Relaxed structures: La5In2As

In La5In2As, one As atom in 4 was replaced by Ge, Sn or Sb. All runs used one cell of 32 atoms, in which the atoms and the lattice relaxed.

La5In2As (I4/mcm), relaxed in HSE06:
{"group": "I4/mcm", "cell": {"a": 8.776, "c": 12.843}, "sites": [["As", "4a", 0, 0, 0.25], ["In", "8h", 0.1261, 0.3739, 0.5], ["La", "4c", 0, 0, 0], ["La", "16l", 0.1702, 0.3298, 0.1575]]}

Ge substituting for As in La5In2As (I4/mcm), 1 in 4, relaxed in r2SCAN:
{"group": "P422", "cell": {"a": 8.797, "c": 12.771}, "sites": [["As", "1a", 0, 0, 0], ["As", "1c", 0.5, 0.5, 0], ["As", "1d", 0.5, 0.5, 0.5], ["Ge", "1b", 0, 0, 0.5], ["In", "8p", 0.1267, 0.374, 0.2491], ["La", "2g", 0, 0, 0.2506], ["La", "2h", 0.5, 0.5, 0.2516], ["La", "8p", 0.1683, 0.3282, 0.5906], ["La", "8p", 0.1697, 0.3304, 0.9102]]}

Ge substituting for As in La5In2As (I4/mcm), 1 in 4, relaxed in PBEsol:
{"group": "P422", "cell": {"a": 8.609, "c": 12.589}, "sites": [["As", "1a", 0, 0, 0], ["As", "1c", 0.5, 0.5, 0], ["As", "1d", 0.5, 0.5, 0.5], ["Ge", "1b", 0, 0, 0.5], ["In", "8p", 0.1269, 0.3731, 0.2494], ["La", "2g", 0, 0, 0.2495], ["La", "2h", 0.5, 0.5, 0.2508], ["La", "8p", 0.1684, 0.3301, 0.5872], ["La", "8p", 0.169, 0.3316, 0.9135]]}

Ge substituting for As in La5In2As (I4/mcm), 1 in 4, relaxed in HSE06:
{"group": "P422", "cell": {"a": 8.78, "c": 12.868}, "sites": [["As", "1a", 0, 0, 0], ["As", "1c", 0.5, 0.5, 0], ["As", "1d", 0.5, 0.5, 0.5], ["Ge", "1b", 0, 0, 0.5], ["In", "8p", 0.126, 0.3745, 0.2487], ["La", "2g", 0, 0, 0.2509], ["La", "2h", 0.5, 0.5, 0.2522], ["La", "8p", 0.1688, 0.3273, 0.593], ["La", "8p", 0.1707, 0.3297, 0.9082]]}

Sn substituting for As in La5In2As (I4/mcm), 1 in 4, relaxed in r2SCAN:
{"group": "P422", "cell": {"a": 8.813, "c": 12.882}, "sites": [["As", "1a", 0, 0, 0], ["As", "1c", 0.5, 0.5, 0], ["As", "1d", 0.5, 0.5, 0.5], ["In", "8p", 0.1253, 0.3726, 0.248], ["La", "2g", 0, 0, 0.241], ["La", "2h", 0.5, 0.5, 0.2502], ["La", "8p", 0.1713, 0.3325, 0.9105], ["La", "8p", 0.1738, 0.3329, 0.5929], ["Sn", "1b", 0, 0, 0.5]]}

Sn substituting for As in La5In2As (I4/mcm), 1 in 4, relaxed in PBEsol:
{"group": "P422", "cell": {"a": 8.624, "c": 12.68}, "sites": [["As", "1a", 0, 0, 0], ["As", "1c", 0.5, 0.5, 0], ["As", "1d", 0.5, 0.5, 0.5], ["In", "8p", 0.1251, 0.3716, 0.2489], ["La", "2g", 0, 0, 0.2404], ["La", "2h", 0.5, 0.5, 0.2487], ["La", "8p", 0.1708, 0.3337, 0.9138], ["La", "8p", 0.1748, 0.3352, 0.5889], ["Sn", "1b", 0, 0, 0.5]]}

Sn substituting for As in La5In2As (I4/mcm), 1 in 4, relaxed in HSE06:
{"group": "P422", "cell": {"a": 8.794, "c": 12.99}, "sites": [["As", "1a", 0, 0, 0], ["As", "1c", 0.5, 0.5, 0], ["As", "1d", 0.5, 0.5, 0.5], ["In", "8p", 0.1249, 0.3732, 0.2476], ["La", "2g", 0, 0, 0.2411], ["La", "2h", 0.5, 0.5, 0.251], ["La", "8p", 0.172, 0.3316, 0.9083], ["La", "8p", 0.1738, 0.3319, 0.5955], ["Sn", "1b", 0, 0, 0.5]]}

Sb substituting for As in La5In2As (I4/mcm), 1 in 4, relaxed in r2SCAN:
{"group": "P422", "cell": {"a": 8.805, "c": 12.881}, "sites": [["As", "1a", 0, 0, 0], ["As", "1c", 0.5, 0.5, 0], ["As", "1d", 0.5, 0.5, 0.5], ["In", "8p", 0.1255, 0.372, 0.249], ["La", "2g", 0, 0, 0.2394], ["La", "2h", 0.5, 0.5, 0.2481], ["La", "8p", 0.171, 0.3328, 0.91], ["La", "8p", 0.1744, 0.3347, 0.5927], ["Sb", "1b", 0, 0, 0.5]]}

Sb substituting for As in La5In2As (I4/mcm), 1 in 4, relaxed in PBEsol:
{"group": "P422", "cell": {"a": 8.618, "c": 12.677}, "sites": [["As", "1a", 0, 0, 0], ["As", "1c", 0.5, 0.5, 0], ["As", "1d", 0.5, 0.5, 0.5], ["In", "8p", 0.1254, 0.3715, 0.2495], ["La", "2g", 0, 0, 0.2397], ["La", "2h", 0.5, 0.5, 0.2471], ["La", "8p", 0.1704, 0.3336, 0.9134], ["La", "8p", 0.1747, 0.3357, 0.589], ["Sb", "1b", 0, 0, 0.5]]}

Sb substituting for As in La5In2As (I4/mcm), 1 in 4, relaxed in HSE06:
{"group": "P422", "cell": {"a": 8.778, "c": 13.015}, "sites": [["As", "1a", 0, 0, 0], ["As", "1c", 0.5, 0.5, 0], ["As", "1d", 0.5, 0.5, 0.5], ["In", "8p", 0.125, 0.3728, 0.2492], ["La", "2g", 0, 0, 0.2391], ["La", "2h", 0.5, 0.5, 0.248], ["La", "8p", 0.1716, 0.3316, 0.9074], ["La", "8p", 0.1747, 0.3335, 0.5949], ["Sb", "1b", 0, 0, 0.5]]}
